Relaxed structures: amorphous SiO2/HfO2 with an oxide layer of 50% Ac and 50% Ga

Each slab has the added oxide between SiO2 below and HfO2 above. Learned potentials melted, quenched and relaxed it. DFT then relaxed only its middle, for up to 12 steps.

A slab (Ac4Ga4Hf24O108Si24), relaxed in r2SCAN:
164
Lattice="10.5 0 0 0 10.5 0 0 0 30" pbc="T T F"
O 2.996 5.014 5.494
O 5.246 6.572 5.834
O 5.366 3.873 5.894
Si 4.455 5.193 6.196
O 7.318 8.254 6.429
O 0.257 4.085 6.458
O 7.016 1.911 6.633
Si 1.819 4.564 6.561
O 10.146 8.079 6.783
Si 5.887 7.631 6.919
O 3.101 0.407 7.015
O 2.465 3.141 7.082
Si 5.922 2.995 7.154
O 1.563 6.036 7.224
O 4.772 8.794 7.172
Si 8.675 8.676 7.267
O 8.685 10.321 7.315
O 2.119 8.527 7.601
Si 8.118 1.306 7.667
Si 0.922 7.451 7.663
Si 3.418 9.474 7.748
Si 3.167 1.871 7.762
O 9.255 2.443 7.778
O 4.739 2.2 7.911
Si 10.026 3.853 7.911
O 4.248 5.209 7.854
O 6.521 4.073 8.245
O 9.201 5.213 8.312
O 6.17 6.789 8.292
O 8.483 7.932 8.692
Si 5.619 5.339 8.765
O 7.323 1.287 9.082
O 0.644 3.569 9.065
O 2.486 1.594 9.218
Si 9.276 6.598 9.211
O 0.328 7.123 9.157
O 3.622 9.763 9.35
Si 2.395 0.206 10.001
O 1.204 9.691 10.094
O 5.508 5.424 10.353
O 8.9 2.782 10.527
Si 7.68 1.699 10.642
Si 0.018 3.032 10.558
O 8.881 6.2 10.676
O 2.247 5.898 11.041
O 0.568 1.642 11.204
O 8.144 0.343 11.415
O 6.438 2.348 11.517
Ac 2.668 8.1 11.466
O 2.83 0.486 11.579
O 0.303 4.173 11.646
Si 5.772 5.976 11.861
Si 1.173 5.437 12.097
Si 8.837 6.689 12.215
O 7.11 6.891 12.164
Si 1.397 0.823 12.341
O 0.191 6.802 12.389
O 4.619 6.904 12.456
Ga 7.674 9.57 12.525
O 6.023 4.646 12.786
Si 5.795 3.045 12.863
O 8.943 8.281 12.864
O 0.863 9.916 12.945
O 4.186 2.827 13.042
O 8.862 5.403 13.22
O 6.242 9.397 13.489
O 1.646 1.9 13.557
O 1.841 5.115 13.554
Si 3.198 2.113 14.123
O 2.174 7.65 14.096
Hf 0.2 8.393 14.12
O 6.47 2.429 14.21
O 3.646 0.587 14.302
Si 2.547 6.139 14.604
Ga 5.134 10.217 14.672
Si 9.202 5.318 14.784
Ac 6.04 6.936 14.888
O 3.997 5.56 15.07
O 9.789 6.798 15.285
O 9.779 9.672 15.273
O 7.745 5.074 15.413
O 2.936 2.845 15.546
O 10.239 4.326 15.462
Si 6.925 1.949 15.719
O 8.494 1.786 15.796
O 4.7 8.801 15.758
O 6.029 0.613 16.035
O 1.905 5.955 16.107
Ac 0.263 2.109 16.234
Ga 2.994 4.388 16.572
O 7.242 8.716 16.648
O 6.455 2.985 16.937
O 0.773 8.255 16.96
Hf 9.182 9.062 17.068
Ga 7.387 4.665 17.17
O 6.1 5.948 17.155
Hf 0.212 5.891 17.284
Hf 5.47 9.385 17.505
O 1.298 3.999 17.559
O 3.348 10.048 17.87
O 9.928 0.221 18.031
O 4.052 4.171 18.105
O 9.031 4.396 18.06
O 9.235 7.248 18.117
O 4.271 7.731 18.212
Hf 2.233 8.282 18.277
O 5.421 0.719 18.646
Hf 5.473 2.788 18.834
O 1.479 6.415 18.781
Hf 5.222 6.127 18.994
O 7.433 9.431 19.182
O 6.599 4.414 19.261
O 1.71 1.608 19.469
Hf 3.336 0.38 19.706
O 1.725 9.509 19.797
Hf 0.124 0.424 19.857
Ac 2.101 4.183 19.91
O 6.659 7.043 19.863
O 7.104 2.108 19.974
Hf 8.432 3.825 19.988
Hf 8.493 7.544 19.983
Hf 6.572 0.195 20.35
O 4.239 2.217 20.383
O 9.73 2.271 20.447
O 4.107 5.541 20.508
O 9.312 5.642 20.491
O 9.616 9.232 20.539
O 4.766 9.614 20.511
O 2.97 0.477 22.149
O 8.221 0.477 22.138
O 2.971 3.955 22.147
O 8.222 3.954 22.139
O 2.983 7.465 22.144
O 8.234 7.465 22.134
O 0.251 0.467 22.344
O 5.499 0.467 22.343
O 0.251 3.96 22.345
O 5.5 3.961 22.343
O 0.262 7.464 22.335
O 5.51 7.465 22.332
Hf 4.383 2.214 22.635
Hf 9.634 2.213 22.628
Hf 4.395 5.713 22.626
Hf 9.647 5.712 22.621
Hf 4.394 9.215 22.628
Hf 9.647 9.214 22.619
Hf 1.725 0.465 23.735
Hf 6.978 0.466 23.727
Hf 1.726 3.96 23.734
Hf 6.978 3.96 23.727
Hf 1.732 7.462 23.728
Hf 6.984 7.463 23.72
O 3.021 2.216 24.116
O 8.271 2.215 24.107
O 3.029 5.713 24.098
O 5.839 5.718 24.148
O 8.279 5.712 24.09
O 3.028 9.216 24.1
O 5.84 9.211 24.149
O 8.28 9.217 24.088
O 0.577 2.213 24.158
O 5.83 2.215 24.156
O 0.588 5.716 24.152
O 0.587 9.21 24.151

A slab (Ac4Ga4Hf24O108Si24), relaxed in r2SCAN:
164
Lattice="10.5 0 0 0 10.5 0 0 0 29" pbc="T T F"
O 10.183 8.895 5.122
O 0.717 1.18 5.345
O 9.416 6.224 5.393
O 10.373 3.712 5.47
O 7.665 4.291 5.742
O 4.187 0.811 5.839
Si 0.645 10.102 5.817
O 5.076 3.48 5.885
Si 9.2 7.764 5.888
O 7.568 8.087 5.941
O 2.51 2.918 6.021
Si 9.216 4.729 6.046
O 2.205 9.547 5.972
Si 0.905 2.618 6.147
O 4.89 8.663 6.295
Si 3.995 2.358 6.413
Si 6.223 4.49 6.49
O 5.842 6.102 6.452
Si 3.746 9.859 6.513
Si 6.169 7.696 6.75
O 10.27 10.38 7.15
O 9.73 7.758 7.422
O 9.373 4.705 7.676
O 0.59 2.769 7.767
O 4.166 2.169 8.034
O 6.368 3.982 8.018
O 3.679 10.112 8.133
Si 9.988 9.17 8.164
O 6.127 0.39 8.315
O 6.428 7.874 8.374
Si 10.389 3.931 8.689
O 3.77 4.856 8.681
Si 4.596 0.791 8.796
O 0.977 9.071 8.784
O 8.571 9.499 8.841
O 1.064 4.941 9.109
Si 5.28 4.432 9.158
Si 7.447 0.133 9.277
O 8.215 1.578 9.39
O 2.411 7.025 9.509
Si 2.533 5.407 9.617
O 5.891 5.733 9.889
Si 6.306 7.3 9.871
O 9.718 3.548 10.104
Si 1.675 8.325 10.122
O 5.324 3.23 10.229
O 4.432 0.773 10.373
O 5.104 8.183 10.447
Si 8.705 2.401 10.679
O 7.67 7.392 10.684
O 6.876 10.394 10.794
O 2.773 9.153 10.967
O 2.745 4.905 11.11
O 7.63 3.364 11.446
O 0.633 7.918 11.387
Si 5.506 0.4 11.539
O 9.421 1.443 11.727
Si 5.992 3.244 11.706
Si 4.119 8.512 11.674
Ac 9.022 5.999 11.768
O 5.764 1.77 12.364
O 5.465 4.495 12.5
Ga 3.844 5.41 12.455
O 4.829 9.77 12.466
O 3.894 7.23 12.565
O 0.303 10.095 12.918
Si 0.465 8.475 13.02
Si 10.097 1.033 13.148
O 9.594 7.696 13.387
O 0.613 2.164 13.661
O 8.069 5.211 13.828
O 3.094 4.889 14.02
O 1.516 8.139 14.188
O 8.948 1.02 14.327
O 5.512 5.793 14.771
Si 6.867 4.946 14.904
O 6.662 3.316 15.071
Si 3.965 5.452 15.235
Ac 9.598 3.476 15.287
Ac 2.2 1.285 15.482
Ga 9.146 0.163 15.943
Ac 9.231 7.343 15.917
Ga 2.365 8.12 15.868
O 0.134 5.435 16.043
O 3.447 6.7 16.049
O 3.386 9.589 16.147
O 0.373 10.113 16.135
O 7.792 9.552 16.23
Ga 5.428 2.798 16.31
O 4.105 4.22 16.327
O 7.637 5.358 16.288
O 4.34 1.42 16.416
O 1.055 3.04 16.722
O 1.455 8.081 17.541
O 9.242 0.813 17.842
O 9.129 3.524 17.845
Hf 4.276 10.192 17.842
Hf 0.49 4.685 17.933
O 5.81 8.838 17.937
O 6.061 0.839 18.048
O 5.95 3.497 17.965
O 2.253 0.557 18.086
O 9.277 6.077 18.127
O 9.303 8.728 18.113
O 2.316 5.527 18.199
O 5.818 6.058 18.205
Hf 4.188 4.852 18.338
Hf 0.526 9.846 18.283
Hf 7.524 9.872 18.309
Hf 7.588 4.83 18.4
O 3.754 8.53 19.234
O 0.677 3.182 19.445
O 3.872 3.208 19.415
Hf 9.305 2.147 19.468
Hf 2.163 7.229 19.462
Hf 5.622 7.54 19.538
Hf 2.263 1.918 19.6
Hf 5.876 2.086 19.58
Hf 9.316 7.372 19.662
O 7.589 3.272 19.827
O 7.467 8.478 19.805
O 4.142 0.743 19.933
O 0.628 8.536 19.871
O 0.46 0.706 19.972
O 7.636 0.738 20.001
O 0.492 5.963 19.985
O 4.03 6.074 20.034
O 7.625 5.975 20.068
O 2.298 1.885 21.671
O 5.797 1.883 21.671
O 9.304 1.888 21.672
O 2.296 7.135 21.669
O 5.801 7.132 21.667
O 9.308 7.137 21.67
O 2.295 4.608 21.867
O 5.797 4.605 21.864
O 9.298 4.608 21.864
O 2.299 9.858 21.87
O 5.798 9.855 21.864
O 9.3 9.858 21.869
Hf 4.045 5.72 22.149
Hf 0.549 0.473 22.157
Hf 4.047 0.471 22.156
Hf 7.547 0.47 22.156
Hf 0.547 5.725 22.153
Hf 7.546 5.72 22.151
Hf 2.294 3.135 23.256
Hf 5.795 3.134 23.256
Hf 9.297 3.137 23.256
Hf 2.298 8.384 23.256
Hf 5.798 8.382 23.254
Hf 9.301 8.386 23.258
O 0.548 1.843 23.629
O 4.046 1.838 23.629
O 7.543 1.839 23.627
O 0.548 7.091 23.63
O 4.049 7.087 23.623
O 7.549 7.088 23.623
O 0.544 4.285 23.683
O 4.046 4.28 23.677
O 7.546 4.281 23.678
O 0.55 9.534 23.686
O 4.05 9.528 23.681
O 7.546 9.53 23.682

A slab (Ac4Ga4Hf24O108Si24), relaxed in r2SCAN:
164
Lattice="10.5 0 0 0 10.5 0 0 0 29" pbc="T T F"
O 1.71 0.561 5.131
O 2.025 3.406 5.259
O 2.77 6.049 5.521
O 9.518 6.581 5.511
O 8.828 3.955 5.57
O 4.935 7.755 5.634
O 2.35 8.626 5.639
O 10.242 9.147 5.605
Si 1.447 2 5.852
O 10.325 1.927 5.975
Si 1.227 9.735 5.974
O 7.623 1.511 6.08
Si 3.375 7.465 6.089
Si 2.111 4.739 6.235
O 7.717 8.217 6.186
Si 8.882 2.516 6.347
Si 9.323 7.994 6.293
Si 9.522 5.212 6.354
Si 6.15 8.318 6.605
O 0.576 4.932 6.733
O 5.924 9.937 6.698
Si 6.875 0.625 7.246
O 2.175 1.933 7.309
O 3.033 4.495 7.53
O 1.116 10.161 7.564
O 8.635 5.38 7.721
O 3.365 7.484 7.715
O 9.944 7.774 7.799
O 8.842 2.826 7.945
O 5.944 7.46 7.985
O 8.086 10.448 8.091
O 5.98 1.523 8.238
Si 1.67 0.915 8.462
Si 8.258 4.146 8.696
Si 4.543 7.228 8.804
O 6.67 3.954 8.919
Si 3.356 4.436 9.093
Si 5.755 2.699 9.315
O 4.228 3.108 9.325
O 2.868 0.308 9.379
O 4.238 5.749 9.435
Si 10.029 8.039 9.38
O 0.764 1.788 9.471
Si 8.411 10.48 9.671
O 9.714 9.586 9.795
O 2.042 4.124 10.004
O 1.019 7.779 9.982
O 4.514 8.277 9.996
O 8.957 4.251 10.133
O 8.968 7.225 10.31
O 8.558 1.365 10.517
Si 1.426 2.748 10.636
O 7.011 10.123 10.592
O 6.091 2.219 10.819
Si 2.947 0.349 11.01
Ga 5.425 9.148 11.244
Si 7.171 1.188 11.409
O 2.524 1.864 11.45
Si 1.354 8.253 11.498
O 4.389 0.102 11.639
Si 9.59 4.135 11.629
O 1.846 9.779 11.584
O 0.286 3.07 11.687
O 10.293 5.59 11.891
Si 9.32 6.884 11.884
O 2.336 7.25 12.261
O 10.367 8.171 12.339
O 8.558 3.738 12.777
O 8.086 6.609 12.815
O 5.901 8.387 12.764
O 7.086 1.044 12.949
O 5.974 4.623 13.607
Ga 7.748 5.037 13.772
Si 2.604 7.173 13.881
Ac 4.813 2.324 14.248
O 3.641 8.368 14.203
Si 5.254 8.592 14.221
O 3.228 5.759 14.323
Ga 0.005 8.628 14.35
O 1.244 7.387 14.706
O 0.251 10.404 14.692
Ga 5.021 5.635 14.772
O 8.871 8.28 14.916
O 5.523 9.995 14.921
Ac 8.025 0.439 15.132
O 5.851 7.293 15.121
O 2.438 2.332 15.311
O 6.426 1.922 15.65
O 8.277 5.276 15.572
Hf 1.128 1.074 16.03
O 4.721 4.337 16.004
O 10.226 2.683 16.273
Hf 7.769 7.284 16.277
Ac 2.111 4.422 16.681
O 7.371 9.219 16.797
O 2.496 10.369 16.887
Hf 9.067 3.985 17.199
Ac 5.178 10.382 17.527
O 6.516 6.231 17.646
O 4.287 2.408 17.715
O 10.445 5.27 17.728
O 0.12 0.482 17.865
O 7.212 3.571 17.919
Hf 5.407 4.447 17.911
O 7.471 0.867 18.015
O 8.821 7.481 17.976
O 3.656 5.469 18.128
O 1.712 7.485 18.157
Hf 1.743 9.493 18.526
Hf 8.601 9.662 18.562
O 1.82 2.918 18.936
O 3.671 8.856 18.985
O 9.247 3.025 19.081
Hf 0.065 6.773 19.252
O 10.399 8.828 19.327
O 7.049 8.868 19.434
Hf 0.258 1.8 19.513
Hf 7.257 2.159 19.484
Hf 3.424 6.913 19.474
Hf 7.158 6.929 19.515
Hf 3.792 2.312 19.614
O 5.401 3.494 19.777
O 5.314 0.895 19.874
O 1.918 0.484 19.986
O 8.817 5.911 20.041
O 5.34 6.169 19.997
O 8.871 0.642 20.057
O 1.769 5.925 20.099
O 0.099 1.863 21.666
O 3.605 1.859 21.672
O 7.105 1.866 21.677
O 0.104 7.109 21.662
O 3.614 7.107 21.667
O 7.12 7.114 21.671
O 0.109 4.58 21.863
O 3.61 4.58 21.868
O 7.109 4.587 21.874
O 0.107 9.835 21.856
O 3.612 9.832 21.859
O 7.11 9.836 21.866
Hf 1.858 0.447 22.145
Hf 1.859 5.693 22.149
Hf 5.36 0.45 22.157
Hf 8.858 0.454 22.151
Hf 5.36 5.698 22.156
Hf 8.862 5.702 22.153
Hf 0.11 8.363 23.246
Hf 3.611 8.361 23.25
Hf 0.105 3.11 23.255
Hf 3.606 3.109 23.259
Hf 7.107 3.116 23.264
Hf 7.115 8.364 23.256
O 1.85 1.813 23.62
O 5.353 1.816 23.633
O 8.858 1.821 23.629
O 1.859 7.066 23.615
O 5.365 7.067 23.626
O 8.87 7.07 23.628
O 1.857 4.257 23.683
O 5.354 4.259 23.688
O 8.859 4.264 23.684
O 1.861 9.507 23.67
O 5.36 9.507 23.68
O 8.863 9.514 23.677

A slab (Ac4Ga4Hf24O108Si24), relaxed in r2SCAN:
164
Lattice="10.5 0 0 0 10.5 0 0 0 29" pbc="T T F"
O 8.546 9.016 5.012
O 9.991 1.163 5.209
O 8.214 6.169 5.242
O 1.482 3.083 5.638
O 9.409 3.753 5.655
O 6.736 4.058 5.838
Si 7.879 7.685 5.776
Si 9.007 10.452 5.764
O 2.165 5.665 5.921
O 6.249 7.796 5.931
O 7.59 0.715 5.981
Si 10.462 2.546 5.999
Si 8.198 4.75 6.085
O 3.49 7.952 6.225
O 4.088 3.887 6.258
Si 2.477 4.132 6.406
O 5.176 10.099 6.447
Si 4.969 8.501 6.669
Si 2.273 7.023 6.819
Si 5.566 3.624 6.887
O 0.841 7.789 6.869
Si 6.334 0.602 6.999
O 9.816 9.944 7.089
O 5.664 2.043 7.199
O 8.616 7.689 7.214
O 10.492 2.224 7.581
Si 10.016 8.405 7.59
O 8.33 4.993 7.702
O 2.137 4.033 7.991
O 5.89 4.426 8.286
O 2.608 6.528 8.344
O 4.992 8.235 8.258
O 6.987 0.029 8.364
Si 1.157 2.809 8.622
O 2.14 1.605 9.011
Si 7.31 4.896 8.966
O 10.344 8.318 9.132
Si 4.551 8.843 9.717
O 3.452 10.046 9.697
O 8.304 3.947 9.831
Si 3.071 6.277 9.909
Si 7.151 10.314 9.95
O 0.345 3.233 9.982
O 6.724 5.914 10.118
O 4.174 5.11 10.176
Si 2.33 0.583 10.269
Si 10.15 9.22 10.444
O 5.934 9.343 10.425
O 8.641 9.842 10.376
O 6.963 1.309 10.494
O 3.806 7.624 10.457
O 0.79 10.423 10.527
Si 9.563 3.79 10.804
O 1.837 5.943 10.917
Si 5.547 5.209 11.084
O 6.118 3.645 11.223
O 2.615 1.335 11.647
Si 7.168 2.468 11.555
O 10.07 4.999 11.73
O 10.399 8.236 11.652
O 8.823 2.683 11.817
Si 1.116 5.314 12.255
O 5.202 5.585 12.586
O 1.721 3.933 12.831
Ga 1.215 8.261 12.872
O 6.564 1.931 12.952
Ac 0.669 1.421 13.078
O 2.857 8.96 13.063
O 7.102 9.717 13.193
O 1.158 6.462 13.451
Ac 4.098 3.515 13.591
Si 6.684 0.611 13.891
O 0.155 9.406 13.991
Ga 6.826 8.365 14.382
O 5.185 0.514 14.498
O 2.283 0.633 14.639
Hf 3.673 9.579 14.748
O 7.322 6.622 14.944
O 5.081 8.065 14.883
O 7.743 1.121 15.03
O 3.428 5.657 15.124
O 5.766 4.146 15.274
O 0.346 2.335 15.402
Si 0.44 9.031 15.532
Hf 5.361 6.018 15.621
Hf 1.67 6.318 15.748
O 2.001 8.503 15.653
O 7.885 8.945 15.816
O 3.551 2.665 15.932
O 0.256 4.937 15.957
O 10.294 7.572 15.983
Ga 8.591 0.066 16.279
Ga 8.491 7.236 16.253
Hf 2.123 1.501 16.419
O 10.404 10.259 16.439
Si 10.436 3.465 16.524
Ac 5.812 2.125 16.738
O 3.945 10.368 16.828
O 9.008 3.319 17.267
O 1.181 3.069 17.57
O 5.359 6.353 17.572
O 2.154 6.499 17.656
O 7.629 0.51 17.753
O 8.202 6.975 18.001
O 1.962 0.434 18.166
O 6.556 3.691 18.528
O 3.586 4.116 18.773
Hf 3.789 10.17 18.835
Hf 3.663 6.429 19.034
O 4.73 1.458 19.108
O 4.622 8.273 19.104
Hf 8.549 3.537 19.28
O 10.3 4.591 19.325
Hf 6.609 6.995 19.281
O 9.855 9.508 19.341
Hf 1.647 3.789 19.398
O 9.748 1.679 19.481
Hf 8.193 0.182 19.594
Ac 10.267 7.034 19.569
Hf 0.799 0.325 19.745
Hf 5.142 3.479 19.86
O 7.827 5.521 20.11
O 5.219 5.601 20.074
O 7.322 8.845 20.064
O 2.156 9.242 20.069
O 1.987 2.018 20.208
O 7.351 2.01 20.206
O 2.085 5.672 20.168
O 3.652 0.223 21.759
O 8.904 0.225 21.768
O 3.651 3.727 21.761
O 8.901 3.728 21.768
O 3.653 7.226 21.759
O 8.903 7.224 21.767
O 1.124 0.23 21.959
O 6.376 0.232 21.959
O 1.123 3.73 21.956
O 6.375 3.731 21.959
O 1.125 7.229 21.958
O 6.377 7.231 21.961
Hf 2.238 1.981 22.244
Hf 2.239 5.48 22.244
Hf 2.24 8.98 22.244
Hf 7.49 1.981 22.251
Hf 7.491 5.481 22.253
Hf 7.492 8.981 22.252
Hf 4.903 0.229 23.344
Hf 4.904 3.73 23.345
Hf 4.904 7.23 23.346
Hf 10.156 7.229 23.35
Hf 10.156 0.229 23.351
Hf 10.156 3.729 23.35
O 3.609 1.978 23.714
O 8.86 1.981 23.724
O 3.611 5.481 23.716
O 8.861 5.481 23.726
O 3.61 8.978 23.717
O 8.862 8.977 23.725
O 0.802 1.981 23.772
O 6.05 1.98 23.772
O 0.803 5.479 23.77
O 6.05 5.48 23.773
O 0.802 8.981 23.771
O 6.05 8.982 23.772

A slab (Ac4Ga4Hf24O108Si24), relaxed in r2SCAN:
164
Lattice="10.5 0 0 0 10.5 0 0 0 29" pbc="T T F"
O 1.194 2.421 5.081
O 9.444 0.815 5.44
O 3.773 2.955 5.506
O 1.853 4.984 5.463
O 1.628 7.661 5.558
O 5.391 8.342 5.714
O 7.312 9.922 5.739
Si 2.246 3.444 5.798
O 3.962 6.274 5.785
O 5.031 0.62 5.854
Si 0.433 1.247 5.902
O 1.341 10.381 5.859
O 9.752 8.802 6.029
Si 2.404 6.354 6.153
O 6.418 5.698 6.285
Si 0.856 8.887 6.297
Si 5.823 9.786 6.328
Si 8.786 10.09 6.292
Si 4.861 2.137 6.413
O 6.269 3.005 6.425
Si 5.295 6.881 6.428
Si 6.443 4.4 7.277
O 0.125 1.775 7.406
O 2.088 3.343 7.397
O 2.34 6.485 7.782
O 1.108 8.76 7.894
O 8.699 10.322 7.907
O 4.353 1.982 7.964
O 5.27 7.155 8.03
O 5.719 9.681 7.957
O 5.158 4.375 8.273
O 7.704 4.504 8.309
Si 0.986 2.712 8.386
Si 1.553 7.498 8.796
Si 5.941 8.342 8.886
O 0.121 3.906 9.033
Si 4.495 3.152 9.103
O 7.525 8.304 9.251
Si 8.303 9.766 9.349
O 0.376 6.601 9.441
O 1.556 1.735 9.546
Si 7.707 4.403 9.947
O 7.267 0.331 9.95
O 3.33 3.809 10
Si 0.004 5.151 10.045
O 2.517 7.959 10.024
O 5.464 2.37 10.129
O 7.964 2.854 10.344
O 5.125 8.475 10.256
O 9.554 9.476 10.321
O 8.939 5.343 10.446
O 3.311 10.409 10.355
Si 6.83 1.717 10.637
Si 2.169 0.956 10.813
O 6.444 5.03 10.776
Si 3.643 8.873 10.779
O 0.789 4.749 11.38
O 1.047 0.133 11.642
Ga 3.294 3.677 11.815
Si 10.079 9.986 11.802
O 2.722 1.934 11.983
O 9.071 0.668 12.225
O 6.576 1.391 12.179
Si 6.146 4.876 12.418
O 3.769 8.726 12.371
Ac 8.182 7.246 12.586
O 4.881 3.908 12.71
O 10.111 8.739 12.782
O 7.619 4.453 12.992
Si 0.674 4.728 13.03
Si 7.716 0.75 13.142
O 5.838 6.284 13.123
O 2.284 4.389 13.271
O 10.335 5.981 13.557
O 7.329 9.762 13.626
O 10.455 3.388 13.669
Si 3.461 8.517 13.96
O 2.622 7.154 14.159
O 7.952 1.802 14.307
Ac 1.84 1.494 14.354
O 2.523 9.715 14.484
Hf 8.613 3.643 14.558
O 8.062 7.546 14.846
O 10.454 0.254 14.967
Ac 3.98 5.304 14.973
O 4.788 8.375 14.983
O 5.536 0.733 15.159
Ac 0.487 8.208 15.2
O 6.419 4.007 15.614
Hf 6.558 9.628 15.566
O 3.644 2.769 15.737
Ga 5.499 2.362 15.864
O 8.672 5.023 16.044
Hf 7.284 6.469 16.316
O 8.981 2.638 16.418
Hf 9.67 0.725 16.735
O 7.816 0.039 16.829
O 2.371 4.88 16.897
Ga 4.321 8.133 16.927
O 5.286 6.438 17
O 2.586 7.68 17.025
O 7.303 8.184 17.136
O 0.997 2.156 17.328
Ga 2.596 3.113 17.287
O 0.22 9.514 17.31
O 5.283 9.529 17.488
O 6.215 2.432 17.615
Hf 7.808 3.712 17.559
O 10.443 6.26 17.879
O 7.611 5.699 18.282
Hf 1.974 6.306 18.335
O 3.495 2.542 18.741
O 9.47 0.931 18.805
Hf 7.079 9.406 18.778
O 9.089 3.688 19.103
O 3.68 5.988 19.209
Hf 0.288 2.347 19.294
Hf 5.594 6.017 19.258
O 8.834 8.644 19.305
Hf 0.114 9.454 19.298
Hf 5.276 2.281 19.392
Hf 9.636 5.615 19.453
O 6.18 4.094 19.747
O 0.947 4.427 19.689
O 6.399 0.637 19.768
O 1.166 7.723 19.758
O 6.308 7.777 19.785
O 1.247 0.668 19.877
O 5.157 2.458 21.466
O 10.408 2.459 21.464
O 5.156 5.961 21.465
O 10.406 5.961 21.463
O 5.156 9.459 21.463
O 10.406 9.461 21.463
O 2.435 2.452 21.66
O 7.685 2.454 21.661
O 2.435 5.951 21.66
O 7.685 5.951 21.662
O 2.435 9.452 21.66
O 7.685 9.452 21.66
Hf 1.321 0.702 21.949
Hf 6.572 0.702 21.948
Hf 1.322 4.202 21.948
Hf 6.572 4.204 21.95
Hf 1.323 7.702 21.946
Hf 6.572 7.702 21.948
Hf 9.159 2.453 23.05
Hf 3.907 5.951 23.049
Hf 9.158 5.952 23.048
Hf 3.908 9.451 23.048
Hf 9.158 9.452 23.049
Hf 3.908 2.451 23.05
O 5.203 0.704 23.421
O 10.454 0.707 23.422
O 5.203 4.206 23.421
O 10.454 4.207 23.419
O 5.203 7.707 23.422
O 10.454 7.707 23.419
O 2.763 0.701 23.474
O 8.013 0.702 23.473
O 2.762 4.201 23.475
O 8.013 4.202 23.477
O 2.762 7.701 23.473
O 8.013 7.702 23.474

A slab (Ac4Ga4Hf24O108Si24), relaxed in r2SCAN:
164
Lattice="10.5 0 0 0 10.5 0 0 0 29" pbc="T T F"
O 4.05 3.231 5.11
O 6.595 4.036 5.183
O 1.349 4.02 5.362
O 7.47 6.649 5.373
O 6.12 1.372 5.519
O 5.039 7.69 5.528
O 3.249 5.728 5.593
Si 5.555 2.891 5.695
O 6.96 9.418 5.73
Si 2.902 4.169 5.843
O 9.084 4.483 5.781
Si 7.578 5.099 5.947
Si 6.583 7.89 6.009
O 8.576 0.774 6.201
Si 0.034 3.964 6.347
Si 3.808 7.034 6.357
Si 7.029 0.372 6.456
O 2.605 8.134 6.466
O 0.008 2.388 6.735
O 0.534 10.145 6.699
Si 9.966 0.881 7.011
O 5.448 2.96 7.301
O 2.979 3.756 7.434
Si 1.488 8.949 7.352
O 0.316 5.029 7.538
O 6.995 5.216 7.482
O 6.71 7.757 7.634
O 4.504 6.445 7.731
O 0.514 7.755 7.908
O 6.599 0.377 8.08
Si 6.077 6.374 8.2
Si 4.164 3.02 8.258
O 2.411 9.719 8.438
O 9.461 0.794 8.541
Si 0.559 6.25 8.549
O 3.743 1.508 8.666
O 1.257 1.569 9.075
Si 7.889 0.667 9.165
Si 2.544 0.599 9.267
O 1.984 5.898 9.302
O 4.564 3.96 9.501
O 9.826 6.413 9.536
O 6.17 5.949 9.759
O 9.992 3.661 9.941
O 7.562 2.017 10.05
Si 0.652 2.636 10.14
O 7.832 9.968 10.294
Si 2.324 5.029 10.605
O 2.022 3.428 10.656
Si 5.236 4.932 10.739
O 2.664 0.135 10.832
Ac 8.759 5.399 11.144
O 3.745 5.346 11.314
O 0.2 1.643 11.36
O 6.054 3.664 11.456
Si 7.003 2.359 11.551
O 1.985 8.173 11.725
O 1.257 5.514 11.766
Si 7.498 10.07 11.88
O 6.517 0.882 12.124
O 5.994 6.133 12.093
Si 2.379 9.7 12.137
Si 1.042 7.04 12.438
O 9.987 7.226 12.395
O 6.84 8.725 12.492
Si 10.313 0.799 12.607
O 8.133 2.887 12.615
O 8.912 10.454 12.671
O 0.995 10.238 12.969
Si 6.47 7.233 13.1
O 3.537 9.847 13.216
O 7.86 6.606 13.672
O 10.336 1.807 13.916
O 1.704 6.625 13.882
Ac 1.651 3.974 13.979
Ga 8.742 2.762 14.34
O 9.444 4.537 14.445
O 5.543 7.453 14.439
O 3.602 2.847 14.642
Si 8.754 5.995 14.841
Ac 3.853 0.255 15.302
O 9.821 7.036 15.395
Ga 1.165 6.934 15.619
Ac 10.291 10.261 15.613
O 8.348 1.659 15.745
Ga 5.788 6.374 15.83
O 7.587 5.655 15.948
O 1.719 1.256 16.055
Ga 4.463 3.324 16.128
O 1.797 5.213 16.059
O 1.714 8.645 16.085
O 5.643 1.936 16.349
O 5.33 4.813 16.609
Hf 7.193 1.471 17.499
O 5.898 7.133 17.567
O 3.306 3.282 17.726
O 5.968 10.2 17.704
O 8.515 10.182 17.654
O 0.638 3.33 17.831
O 0.684 6.852 17.838
O 8.073 3.392 17.887
O 3.167 6.876 17.916
O 0.647 10.334 17.903
O 3.239 10.353 17.86
Hf 7.24 5.221 18.029
O 8.38 6.944 18.043
Hf 1.8 1.607 18.052
Hf 1.811 5.087 18.094
Hf 1.886 8.593 18.188
Hf 7.156 8.644 18.288
O 5.681 1.81 19.114
Hf 9.676 3.303 19.329
O 5.654 5.051 19.302
Hf 4.509 6.875 19.333
Hf 4.605 10.43 19.312
Hf 4.46 3.348 19.445
Hf 9.845 6.841 19.415
Hf 9.745 10.39 19.405
O 0.393 1.617 19.613
O 0.364 5.067 19.586
O 0.416 8.594 19.65
O 8.374 1.521 19.693
O 5.686 8.6 19.663
O 3.169 1.632 19.806
O 3.129 5.066 19.799
O 8.365 5.097 19.801
O 3.19 8.632 19.82
O 8.382 8.719 19.878
O 4.278 3.357 21.489
O 9.527 3.359 21.484
O 4.275 6.855 21.483
O 9.525 6.857 21.477
O 4.28 10.361 21.489
O 9.529 10.362 21.482
O 1.748 3.358 21.683
O 6.997 3.356 21.682
O 1.744 6.858 21.672
O 6.995 6.857 21.672
O 1.75 10.36 21.683
O 6.997 10.357 21.679
Hf 2.864 1.61 21.973
Hf 8.113 1.607 21.966
Hf 2.861 5.11 21.967
Hf 8.111 5.108 21.961
Hf 2.861 8.607 21.965
Hf 8.111 8.607 21.959
Hf 0.273 3.358 23.072
Hf 5.525 3.356 23.075
Hf 0.272 6.857 23.064
Hf 5.524 6.855 23.067
Hf 0.275 10.357 23.07
Hf 5.526 10.355 23.074
O 9.476 1.61 23.444
O 4.226 5.111 23.444
O 9.474 5.113 23.44
O 4.228 8.606 23.439
O 9.476 8.609 23.434
O 1.418 1.608 23.497
O 4.227 1.61 23.453
O 6.67 1.604 23.493
O 1.417 5.111 23.491
O 6.669 5.108 23.489
O 1.419 8.605 23.489
O 6.671 8.603 23.489
